Relaxed surfaces of Mn2VCo3Ge2P (Amm2)

Miller indices refer to the conventional cell with roughly a = 3.4 Å, b = 10.6 Å, c = 6.1 Å. A slab's termination, or an adsorbate's site, needn't be the most stable one. Unless it was free, the lattice is the bulk crystal's, which may come from another functional.

A (102) slab (15 Co, 10 Ge, 10 Mn, 5 P and 5 V atoms, net moment 58.7 μB), relaxed in r2SCAN with the first 15 atoms held:
45
Lattice="7.0467 0 0 -1.0232 6.9721 0 0 0 24.9755" pbc="T T F"
Mn 5.753 3.428 10.559
Mn 2.556 6.19 10.559
Ge 5.48 0.921 10.804
Ge 0.115 5.556 10.804
P 1.941 2.247 11.874
Co 3.46 4.005 11.896
V 5.275 6.106 12.405
Co 1.814 0.136 12.545
Co -0.129 1.814 12.545
Mn 4.136 1.556 12.856
Mn 0.939 4.318 12.856
Ge 5.545 3.683 13.101
Ge 2.839 6.021 13.101
P 0.324 0.375 14.171
Co 1.843 2.133 14.193
P 5.013 5.802 7.36
Co 0.371 0.429 7.746
V 2.408 2.787 7.966
Ge 2.666 0.322 8.089
Ge -0.068 2.684 8.089
Co 4.9 3.725 8.119
Co 2.974 5.388 8.119
Mn 5.044 0.951 8.292
Mn 0.209 5.128 8.292
P 3.521 4.075 9.705
Co 5.031 5.824 9.697
V 0.842 0.975 10.038
Co 3.392 1.925 10.183
Co 1.412 3.636 10.183
V 3.744 4.334 14.737
Co 6.207 5.199 14.889
Co 4.242 6.896 14.889
Mn 6.403 2.459 15.158
Mn 1.503 6.692 15.158
Ge 3.929 1.887 15.343
Ge 1.297 4.161 15.343
Co 0.333 0.385 16.441
P 4.888 5.658 16.728
Co 4.855 3.508 16.886
Co 2.766 5.313 16.886
V 2.204 2.551 17.103
Mn 4.841 0.777 17.362
Mn 0.065 4.903 17.362
Ge 2.42 0.089 17.774
Ge -0.263 2.407 17.774

A (131) slab (15 Co, 10 Ge, 10 Mn, 5 P and 5 V atoms, net moment 59.6 μB), relaxed in r2SCAN with the first 15 atoms held:
45
Lattice="7.0467 0 0 -1.1709 7.0233 0 0 0 24.869" pbc="T T F"
P 4.005 4.802 10.668
Co 5.495 6.444 10.748
Ge 0.562 3.321 11.841
Ge 3.286 0.977 11.854
V 5.722 1.644 12.072
Mn 0.771 5.865 12.081
Co 5.525 4.442 12.389
Co 3.553 6.12 12.394
Mn 3.003 3.439 12.51
P 5.623 6.695 12.948
Co 1.237 1.313 13.028
Ge 4.903 2.87 14.134
Ge 2.18 5.214 14.121
Mn 3.559 0.734 14.361
V 0.293 3.537 14.352
Ge 3.309 6.744 7.115
Ge 6.127 4.361 7.167
Mn 4.806 2.226 7.622
V 1.455 5.137 7.606
Mn 5.79 6.842 7.84
Co 2.612 0.882 8.138
Co 0.452 2.628 8.106
P 2.556 3.053 8.149
Co 4.013 4.703 8.445
Ge 6.079 1.445 9.603
Ge 0.518 6.201 9.598
Mn 6.225 4.02 9.79
V 2.984 6.83 9.763
Co 1.909 4.234 10.027
Co 3.936 2.576 10.105
Mn 1.473 1.638 10.233
Co 6.234 0.947 14.736
Co 0.03 6.234 14.661
Mn 4.622 5.329 14.868
P 1.333 1.447 15.147
Co 2.803 3.163 15.237
Mn 4.995 2.441 16.621
V 1.763 5.192 16.552
Co 2.695 1.02 16.749
Co 0.72 2.692 16.764
Ge -0.612 4.633 16.814
Mn 0.228 0.079 16.922
Ge 3.609 6.971 16.881
Co 4.162 4.731 17.248
P 2.743 3.146 17.532

A (122) slab (15 Co, 10 Ge, 10 Mn, 5 P and 5 V atoms, net moment 58.2 μB), relaxed in r2SCAN with the first 16 atoms held:
45
Lattice="6.1853 0 0 3.0085 8.6488 0 0 0 24.4947" pbc="T T F"
Co 1.696 4.522 10.886
Mn 1.991 1.869 11.499
Ge 6.243 8.278 11.596
Co 3.942 3.717 11.891
Mn 5.633 5.842 11.938
P 3.133 5.895 11.871
Co 3.909 7.97 11.98
Ge 6.317 3.397 12.291
V 5.089 1.18 12.359
Co 7.882 7.158 12.995
Mn 1.991 4.504 13.609
Ge 3.235 2.265 13.706
Co 3.942 6.353 14.001
P 3.133 8.531 13.981
Mn 5.633 8.478 14.047
Co 0.901 1.958 14.09
Ge 6.358 3.072 7.192
Mn 5.073 5.253 7.427
P 3.192 0.71 7.657
Mn 5.643 0.696 7.8
Ge 3.098 6.788 7.771
Co 4.015 2.799 7.882
Co 6.996 7.374 7.985
V 1.867 4.615 8.193
Co 1.691 1.893 8.715
Mn 4.903 7.9 9.236
Ge 6.267 5.709 9.544
Co 3.947 1.081 9.83
P 3.076 3.232 9.796
Mn 5.663 3.23 9.775
Co 3.896 5.306 9.78
Ge 6.351 0.792 10.207
V 8.167 7.231 10.211
Ge 6.338 6.004 14.339
V 5.059 3.772 14.495
Co 4.833 1.149 15.176
Mn 8.17 7.132 15.708
Co 1.013 0.147 15.943
Co 7.078 4.278 15.891
Mn 2.652 2.314 16.113
Ge 3.094 4.91 16.192
P 6.474 2.21 16.277
V 5.162 6.203 16.427
Ge 6.298 8.529 16.654
Co 4.834 3.432 16.788

A (140) slab (30 Co, 20 Ge, 20 Mn, 10 P and 10 V atoms, net moment 120.5 μB), relaxed in r2SCAN:
90
Lattice="6.2689 0 0 0 17.2078 0 0 0 25.0219" pbc="T T F"
Co 1.6 0.539 7.674
Ge 3.078 3.909 7.798
Ge 6.233 12.61 7.899
Mn 1.212 14.871 7.949
Mn 4.364 6.119 8.05
P 6.119 1.638 8.142
Ge 0.065 7.681 8.243
Ge 3.31 16.238 8.217
P 3.081 10.229 8.258
V 3.787 1.565 8.437
V 0.661 10.223 8.407
Co 5.426 3.708 8.504
Co 2.37 8.172 8.552
Co 2.288 12.326 8.559
Co 5.57 16.775 8.577
Mn 1.278 5.453 8.77
Mn 4.341 13.998 8.81
Co 1.52 2.674 9.223
Co 4.635 11.439 9.417
Mn 4.487 8.741 9.726
Mn 1.338 0.037 10.024
Ge 3.113 6.526 10.123
Ge 6.263 15.064 10.077
Co 2.405 14.669 10.314
Co 5.537 1.925 10.418
P 0.135 4.041 10.409
V 3.777 4.074 10.392
Co 5.532 6.181 10.396
Co 2.365 10.436 10.357
V 0.632 12.63 10.509
P 3.073 12.573 10.581
Mn 4.308 16.602 10.734
Ge 3.126 1.645 10.789
Mn 1.127 7.951 10.775
Ge 6.245 10.214 10.776
Co 4.662 13.975 11.546
Co 1.512 5.455 11.589
Ge 3.172 9.027 12.048
Mn 1.263 2.674 12.086
Mn 4.406 11.281 12.142
Ge 0.004 0.445 12.16
Co 5.513 4.377 12.368
Co 5.515 8.61 12.415
P 3.027 15.354 12.378
V 0.671 15.262 12.468
P 6.162 6.498 12.644
V 3.805 6.59 12.554
Co 2.38 13.242 12.607
Co 2.378 0.268 12.654
Mn 4.397 1.97 12.936
Ge 3.138 4.2 12.862
Mn 1.272 10.571 12.88
Ge 0.037 12.825 12.974
Co 4.646 16.397 13.433
Co 1.527 7.877 13.476
Ge 6.26 2.999 14.233
Ge 3.11 11.638 14.246
Mn 4.262 13.901 14.246
Mn 1.174 5.25 14.288
P 6.208 9.279 14.441
V 3.766 9.222 14.513
V 0.642 0.57 14.63
P 3.269 0.603 14.613
Co 2.403 2.719 14.604
Co 2.397 15.671 14.626
Co 5.539 7.183 14.708
Co 5.5 11.416 14.665
Ge 3.129 6.788 14.945
Ge 6.247 15.326 14.899
Mn 4.473 4.607 14.998
Mn 1.353 13.111 15.296
Co 1.501 10.413 15.605
Co 4.654 1.971 15.799
Mn 1.207 7.854 16.212
Mn 4.412 16.399 16.252
Co 2.435 5.077 16.445
Co 2.291 0.936 16.518
Co 5.422 9.526 16.462
Co 5.505 13.68 16.47
V 0.653 3.079 16.585
V 3.795 11.629 16.615
Ge 0.175 5.614 16.805
P 6.215 11.623 16.764
Ge 3.2 14.171 16.778
P 2.984 3.006 16.88
Mn 1.229 15.733 16.972
Mn 4.347 6.981 17.073
Ge 3.098 9.242 17.123
Ge 6.213 0.736 17.224
Co 4.734 4.105 17.347
